Relaxed structures from a DFT study of Si on C's site near the interface of SiO2 on the polar faces of 4H-SiC

They can include metastable forms and reference structures, such as a clean host or a free molecule. Learned potentials proposed many of the starting structures, and made any amorphous part.

A periodic cell (C181H16O126Si241), relaxed in HSE06:
564
Lattice="10.6704 11.089 0 -11.524 11.089 0 -0.8096 0.6209 25.9901" pbc="T T T"
C 4.062 4.632 0.503
C 3.632 15.727 0.499
C 3.169 7.618 0.6
C 4.513 12.745 0.609
C 2.738 18.716 0.633
C 0.967 5.3 0.728
C 6.176 6.845 0.667
C -4.946 6.866 0.706
C -2.833 9.032 0.704
C 8.273 9.029 0.702
C 2.316 10.562 0.732
C -3.559 12.132 0.739
C 7.537 12.136 0.738
C -6.589 12.722 0.655
C 0.545 16.388 0.729
C 1.887 2.382 0.771
C -1.084 3.052 0.799
C -1.92 6.065 0.805
C 0.153 8.279 0.758
C -5.796 9.818 0.788
C 5.31 9.817 0.754
C -8.781 10.562 0.77
C -0.671 11.2 0.77
C 10.423 11.203 0.777
C 1.462 13.469 0.766
C -1.506 14.137 0.799
C -4.486 14.972 0.78
C 6.606 14.985 0.778
C -2.334 17.152 0.81
C -0.245 19.378 0.814
Si 2.752 5.851 1.167
Si -7.895 13.987 1.239
Si 3.203 13.993 1.226
Si 2.325 16.943 1.174
Si -6.225 8.088 1.337
Si 4.897 8.067 1.274
Si 1.863 8.808 1.276
Si -4.068 10.326 1.277
Si 7.033 10.325 1.273
Si 4.042 11.069 1.302
Si 6.169 13.271 1.344
Si -5.781 16.212 1.286
Si 5.307 16.221 1.294
Si -3.665 18.404 1.344
Si 0.606 3.58 1.395
Si -2.363 4.321 1.394
Si -0.235 6.583 1.431
Si -3.249 7.322 1.351
Si -1.125 9.496 1.372
Si -7.065 11.044 1.369
Si 1.037 11.746 1.381
Si -10.066 11.752 1.391
Si -4.925 13.261 1.357
Si 0.183 14.666 1.394
Si -2.783 15.404 1.397
Si -0.65 17.671 1.442
Si 1.466 19.909 1.352
Si -1.544 20.588 1.383
Si -1.889 12.451 1.506
Si 9.204 12.455 1.508
C 2.751 5.844 3.127
C 4.908 8.041 3.137
C 1.859 8.791 3.146
C 2.325 16.936 3.125
C -3.228 7.32 3.233
C -6.224 8.075 3.22
C -4.069 10.311 3.194
C 7.03 10.311 3.196
C -7.065 11.037 3.247
C 4.045 11.08 3.16
C -4.927 13.235 3.241
C 6.166 13.249 3.231
C -7.903 13.987 3.167
C 3.196 13.996 3.156
C -5.789 16.193 3.188
C 5.299 16.205 3.195
C -3.642 18.401 3.228
C 1.476 19.897 3.238
C 0.618 3.61 3.271
C -2.365 4.359 3.264
C -0.231 6.571 3.284
C -1.107 9.518 3.254
C -10.058 11.758 3.268
C 1.046 11.752 3.265
C -1.919 12.472 3.339
C 9.173 12.477 3.34
C 0.196 14.695 3.27
C -2.784 15.44 3.267
C -0.644 17.657 3.294
C -1.527 20.609 3.264
Si 3.604 9.308 3.589
Si 2.342 4.126 3.825
Si 4.457 6.335 3.811
Si 1.486 7.073 3.839
Si -4.51 8.572 3.837
Si 6.596 8.561 3.825
Si 2.765 12.277 3.846
Si -6.211 14.47 3.843
Si 4.883 14.483 3.841
Si 1.916 15.222 3.821
Si 4.02 17.434 3.824
Si 0.208 1.896 3.926
Si -0.658 4.844 3.892
Si -3.663 5.597 3.854
Si -1.524 7.803 3.887
Si -7.494 9.309 3.869
Si 0.609 10.017 3.869
Si -2.379 10.748 3.9
Si 8.723 10.75 3.904
Si -5.356 11.515 3.865
Si 5.741 11.528 3.851
Si -8.342 12.269 3.861
Si -0.213 12.981 3.925
Si -3.223 13.718 3.894
Si 7.87 13.727 3.89
Si -1.076 15.93 3.896
Si -4.082 16.678 3.852
Si 1.072 18.163 3.853
Si -1.938 18.889 3.889
Si 0.189 21.116 3.884
C 2.343 4.121 5.735
C -3.659 5.598 5.747
C 4.48 6.268 5.723
C 1.437 7.022 5.743
C 6.665 8.54 5.732
C -4.515 8.565 5.736
C -6.203 14.439 5.744
C 4.888 14.484 5.744
C 1.91 15.247 5.733
C -4.072 16.673 5.746
C 4.027 17.439 5.729
C 1.073 18.172 5.748
C 0.2 1.897 5.798
C -2.787 2.648 5.771
C -0.67 4.834 5.77
C -1.528 7.804 5.771
C -7.493 9.307 5.762
Si 3.606 9.309 5.759
C 0.542 10.042 5.772
C -2.406 10.759 5.78
C 8.726 10.755 5.782
C -5.364 11.498 5.755
C 5.79 11.564 5.751
C -8.345 12.261 5.761
C 2.741 12.341 5.757
C -0.227 12.987 5.798
C -3.227 13.716 5.773
C -1.077 15.937 5.773
C -1.909 18.889 5.771
C 0.194 21.122 5.777
Si 0.638 3.627 6.381
Si -2.373 4.364 6.375
Si 2.762 5.84 6.381
Si -0.251 6.549 6.372
Si -3.244 7.327 6.364
Si -6.217 8.07 6.372
Si -9.191 8.804 6.391
Si -1.138 9.538 6.402
Si -4.1 10.275 6.398
Si 7.017 10.278 6.395
Si -7.067 11.027 6.392
Si -10.044 11.759 6.405
Si 1.053 11.758 6.403
Si -1.948 12.481 6.387
Si 9.153 12.486 6.386
Si -4.935 13.209 6.379
Si 6.186 13.264 6.38
Si -7.91 13.977 6.387
Si 3.176 14.033 6.389
Si 0.216 14.72 6.382
Si -2.789 15.442 6.375
Si -5.776 16.152 6.361
Si 5.302 16.21 6.362
Si 2.337 16.95 6.384
Si -0.626 17.663 6.372
Si -3.611 18.399 6.364
Si -1.51 20.62 6.4
Si 5.062 7.893 6.462
Si 1.67 8.727 6.485
Si 4.096 11.27 6.49
C -5.372 5.118 8.247
C -3.241 7.334 8.241
C -5.789 16.191 8.249
C -0.632 17.67 8.248
C -3.651 18.414 8.243
C 0.644 3.63 8.259
C -2.368 4.361 8.253
C 2.76 5.842 8.28
C -0.222 6.58 8.253
C 4.92 8.032 8.334
C -6.214 8.068 8.267
C -9.191 8.801 8.28
C -1.099 9.533 8.29
C -4.09 10.279 8.29
C 7.014 10.281 8.288
C -7.066 11.023 8.288
C -10.047 11.762 8.293
C 1.054 11.759 8.294
C -1.946 12.477 8.259
C 9.149 12.482 8.258
C -4.941 13.209 8.261
C 6.157 13.227 8.267
C -7.91 13.975 8.286
C 3.189 13.989 8.293
C 0.222 14.717 8.26
C -2.788 15.442 8.253
C 2.333 16.938 8.282
C -1.512 20.624 8.284
C 1.863 8.784 8.351
C 4.047 11.068 8.36
Si -1.942 6.114 8.832
Si -4.527 14.937 8.841
Si 6.566 14.955 8.843
Si -2.351 17.199 8.83
Si -1.058 3.108 8.85
Si 1.05 5.348 8.913
Si -4.937 6.836 8.892
Si -7.91 7.571 8.919
Si 3.188 7.559 8.929
Si 0.166 8.292 8.947
Si -2.811 9.047 8.91
Si -5.794 9.786 8.925
Si 5.316 9.786 8.935
Si -8.768 10.526 8.917
Si 2.328 10.528 8.929
Si -11.763 11.268 8.908
Si -0.665 11.264 8.912
Si -3.649 12.004 8.919
Si 7.447 12.011 8.919
Si -6.641 12.74 8.941
Si -9.614 13.492 8.925
Si 1.487 13.493 8.928
Si -1.479 14.191 8.851
Si -7.487 15.696 8.919
Si 3.607 15.708 8.925
Si 0.63 16.436 8.914
Si -5.335 17.897 8.931
Si -0.228 19.39 8.902
Si -3.225 20.132 8.905
Si 4.464 12.775 8.988
C -1.045 3.094 10.71
C -1.939 6.121 10.679
C -1.468 14.179 10.711
C -4.538 14.931 10.689
C 6.556 14.941 10.692
C -2.356 17.206 10.677
C 1.05 5.344 10.823
C -4.934 6.833 10.788
C -7.905 7.571 10.823
C 3.193 7.566 10.832
C 0.176 8.29 10.823
C -2.808 9.045 10.803
C -5.791 9.785 10.827
C 5.311 9.784 10.837
C -8.771 10.526 10.804
C 2.327 10.525 10.815
C -11.767 11.275 10.799
C -0.668 11.272 10.803
C -3.645 12.01 10.828
C 7.45 12.014 10.829
C -9.616 13.5 10.829
C 1.484 13.499 10.834
C -7.484 15.698 10.826
C 3.611 15.704 10.83
C 0.628 16.431 10.822
C -5.344 17.906 10.814
C -0.233 19.384 10.791
C -3.229 20.132 10.8
C -6.644 12.739 10.869
C 4.457 12.757 10.9
Si -2.365 4.354 11.098
Si -2.789 15.44 11.095
Si -5.326 5.096 11.394
Si -0.264 6.556 11.412
Si -3.218 7.299 11.393
Si -9.202 8.801 11.419
Si 1.892 8.798 11.427
Si -1.093 9.544 11.409
Si -4.081 10.28 11.443
Si 7.021 10.28 11.445
Si -10.053 11.766 11.407
Si 1.045 11.765 11.414
Si -5.749 16.173 11.401
Si -0.681 17.649 11.399
Si -3.633 18.384 11.4
Si -1.511 20.631 11.396
Si -1.511 1.426 11.455
Si 0.603 3.622 11.458
Si 2.764 5.842 11.459
Si -6.198 8.062 11.466
Si 4.905 8.057 11.472
Si -7.078 10.999 11.481
Si 4.022 11.002 11.489
Si -1.936 12.513 11.457
Si -4.918 13.25 11.454
Si 6.183 13.26 11.466
Si -7.923 13.991 11.501
Si 3.172 13.999 11.516
Si 0.178 14.71 11.459
Si 2.337 16.936 11.457
C -2.357 4.336 12.82
C -2.785 15.426 12.817
C -5.279 5.082 13.272
C -0.288 6.527 13.309
C -3.198 7.268 13.286
C -9.22 8.797 13.292
C 1.876 8.795 13.3
C -1.086 9.56 13.274
C -4.08 10.28 13.33
C 7.021 10.28 13.332
C -10.049 11.767 13.262
C 1.048 11.767 13.27
C -5.706 16.165 13.277
C -0.711 17.62 13.299
C -3.618 18.356 13.292
C -1.507 20.646 13.264
C -1.514 1.452 13.43
C 0.564 3.625 13.409
C 2.784 5.857 13.361
C -6.179 8.056 13.406
C 4.92 8.054 13.412
C -7.079 10.98 13.403
C 4.019 10.981 13.41
C -1.942 12.541 13.432
C -4.903 13.265 13.385
C 6.198 13.268 13.394
C 0.137 14.714 13.411
C 2.357 16.949 13.36
C -7.943 14.01 13.462
C 3.153 14.015 13.473
Si -3.459 5.435 13.794
Si -1.33 15.881 13.845
Si -3.885 16.523 13.796
Si -1.925 18.903 13.85
Si -2.74 2.88 13.88
Si -0.904 4.79 13.851
Si -6.543 6.299 13.923
Si 4.555 6.296 13.925
Si 1.42 7.07 13.9
Si -1.504 7.813 13.852
Si -10.48 10.046 13.881
Si 0.615 10.047 13.889
Si -2.372 10.776 13.934
Si 8.73 10.775 13.93
Si -3.169 13.969 13.875
Si 0.994 18.162 13.895
Si 0.224 1.873 13.99
Si 2.245 4.196 14.042
Si -4.435 8.526 13.961
Si 6.666 8.525 13.964
Si -7.544 9.216 14.032
Si 3.554 9.215 14.038
Si -5.357 11.518 13.967
Si 5.742 11.518 13.971
Si -8.365 12.236 13.96
Si 2.732 12.237 13.967
Si -0.204 12.963 13.995
Si -6.177 14.5 13.965
Si 4.922 14.506 13.967
Si 1.816 15.288 14.046
C -2.376 4.405 15.137
C -2.803 15.493 15.133
H 1.264 7.14 15.347
H 0.834 18.235 15.342
O -1.563 7.945 15.481
O -10.429 10.215 15.525
O 0.666 10.215 15.532
O -1.978 19.036 15.479
O 0.426 1.657 15.65
O -6.307 6.165 15.551
O 4.79 6.158 15.553
O -4.11 8.562 15.591
O 6.997 8.562 15.593
O -7.775 8.94 15.649
O -2.37 10.515 15.564
O 8.738 10.513 15.559
O -5.466 11.531 15.583
O 5.632 11.529 15.586
O -8.574 12.117 15.59
O 2.522 12.117 15.596
O -6.017 14.713 15.595
O 5.085 14.723 15.596
O 1.988 4.485 15.657
O 3.321 8.938 15.655
O -0.003 12.748 15.655
O 1.555 15.58 15.659
Si -2.616 9.004 16.127
Si -3.032 20.093 16.126
H -2.394 4.447 16.221
Si -9.998 11.633 16.215
Si 1.097 11.634 16.221
H -2.82 15.534 16.218
Si -6.345 15.999 16.52
Si 4.753 16.008 16.521
H -0.702 1.772 17.075
Si 2.393 5.135 17.093
O 2.438 6.75 17.091
Si -8.027 8.248 17.108
Si 3.07 8.246 17.114
Si -5.31 11.839 17.145
Si 5.787 11.842 17.148
H -1.133 12.859 17.084
Si 1.965 16.229 17.094
O 2.008 17.843 17.087
O -4.078 12.863 17.323
O 7.019 12.867 17.32
O -7.653 15.658 17.404
O 3.444 15.664 17.402
O -4.836 5.282 17.657
O -2.356 8.948 17.694
O -6.642 12.555 17.741
O 4.456 12.559 17.743
O -5.262 16.363 17.655
O -2.774 20.037 17.694
O -6.572 8.19 17.793
O 4.527 8.191 17.796
O -9.88 11.493 17.816
O 1.218 11.493 17.821
O -1.082 1.559 17.936
O -5.041 10.408 17.865
O 6.058 10.412 17.869
O -1.511 12.642 17.945
O -9.022 9.1 18.058
O 2.073 9.096 18.064
O 1.498 4.588 18.323
O 1.073 15.684 18.327
Si -2.922 13.248 18.382
Si 8.177 13.253 18.376
O -2.391 3.785 18.504
O -2.819 14.87 18.507
Si -5.531 9.071 18.64
Si 5.568 9.074 18.642
O -2.158 6.484 18.71
O -2.588 17.57 18.706
Si -2.72 7.989 18.936
Si -9.625 10.321 18.933
Si 1.47 10.319 18.937
Si -3.142 19.078 18.935
O -4.33 8.072 19.043
O -4.751 19.166 19.043
Si -6.98 13.307 19.139
Si 4.118 13.311 19.141
Si -5.657 16.127 19.249
Si -5.228 5.041 19.251
O -8.542 13.692 19.268
O 2.558 13.703 19.275
O -6.054 14.575 19.417
O 5.047 14.578 19.416
Si -2.41 5.076 19.483
Si -2.839 16.163 19.482
Si 1.878 3.708 19.644
Si 1.454 14.808 19.65
H -6.276 5.939 19.725
O 0.06 10.019 19.653
H -6.704 17.027 19.721
O -0.363 21.104 19.651
O -3.352 12.551 19.778
O 7.749 12.555 19.771
O -6.245 9.556 19.99
O 4.852 9.557 19.991
O -3.884 5.23 20.133
O -4.313 16.318 20.131
O 0.524 3.006 20.182
O -8.594 10.661 20.155
O 2.502 10.66 20.159
O 0.1 14.103 20.188
O -2.062 8.598 20.263
O -6.572 12.253 20.282
O 4.523 12.254 20.282
O -2.48 19.68 20.263
O -1.317 4.85 20.642
O -1.746 15.943 20.642
Si -7.047 10.768 20.668
Si 4.05 10.768 20.669
Si -1.014 9.69 20.813
Si -1.436 20.777 20.811
O 2.434 4.651 20.868
O 2.005 15.756 20.872
Si -0.517 3.597 21.286
O -1.852 10.98 21.31
O 9.247 10.979 21.299
Si -2.852 12.256 21.277
Si 8.248 12.255 21.27
Si -0.944 14.693 21.289
O -1.556 2.459 21.732
O 1.047 6.687 21.745
O -1.983 13.552 21.731
O 0.621 17.797 21.754
O -0.244 9.007 22.064
O -0.671 20.108 22.072
Si 1.654 5.241 22.166
O -6.584 10.686 22.218
O 4.516 10.686 22.218
O -4.177 12.029 22.202
O 6.925 12.023 22.192
Si 1.224 16.348 22.17
O 0.414 4.213 22.481
O -0.015 15.316 22.483
Si 0.193 7.626 22.748
Si -0.234 18.729 22.762
Si -5.476 11.533 23.06
Si 5.628 11.535 23.053
O -1.125 6.785 23.216
O -1.549 17.88 23.22
O 2.532 5.495 23.5
O 2.099 16.614 23.505
O -6.3 12.663 23.838
O 4.811 12.681 23.816
O 1.155 7.909 24.022
O 0.715 19.016 24.047
O -2.264 4.457 24.12
O -2.691 15.55 24.125
O -7.412 14.786 24.233
O 3.669 14.804 24.187
O -1.333 2.035 24.337
O -6.022 6 24.317
O -7.168 8.187 24.281
O 3.947 8.188 24.26
O -4.426 8.253 24.295
O -8.716 10.12 24.35
O 2.373 10.111 24.319
O -4.938 10.656 24.293
O 6.17 10.662 24.288
O -0.006 11.256 24.324
O 2.21 12.668 24.344
O -1.766 13.124 24.332
O -6.449 17.076 24.29
O -4.839 19.344 24.27
O -2.393 10.384 24.351
O -11.097 11.25 24.351
O -8.897 12.672 24.382
O -2.811 21.472 24.352
Si -1.509 5.874 24.485
Si -1.929 16.965 24.488
Si -7.845 16.262 24.602
Si 3.247 16.275 24.6
Si 2.446 8.557 24.744
Si 3.654 13.312 24.721
Si -5.784 7.52 24.83
Si 5.332 7.506 24.798
Si -8.662 8.566 24.775
Si -3.79 9.68 24.841
Si 7.315 9.679 24.835
Si -7.444 13.292 24.76
Si -9.599 11.325 24.919
Si 1.497 11.325 24.883
Si -1.466 11.631 24.896
Si 9.634 11.632 24.905
Si -2.296 3.122 25.066
Si -2.725 14.211 25.067
O -0.103 5.668 25.307
O -0.524 16.754 25.309
O -2.555 6.755 25.362
O -4.072 13.229 25.355
O 7.026 13.23 25.354
O -2.968 17.85 25.369
H 0.994 3.011 25.667
H -4.842 4.511 25.674
H -0.73 8.84 25.658
H -6.637 10.451 25.686
H 4.495 10.455 25.652
H 0.565 14.097 25.662
H -5.262 15.576 25.676
H -1.073 19.954 25.709
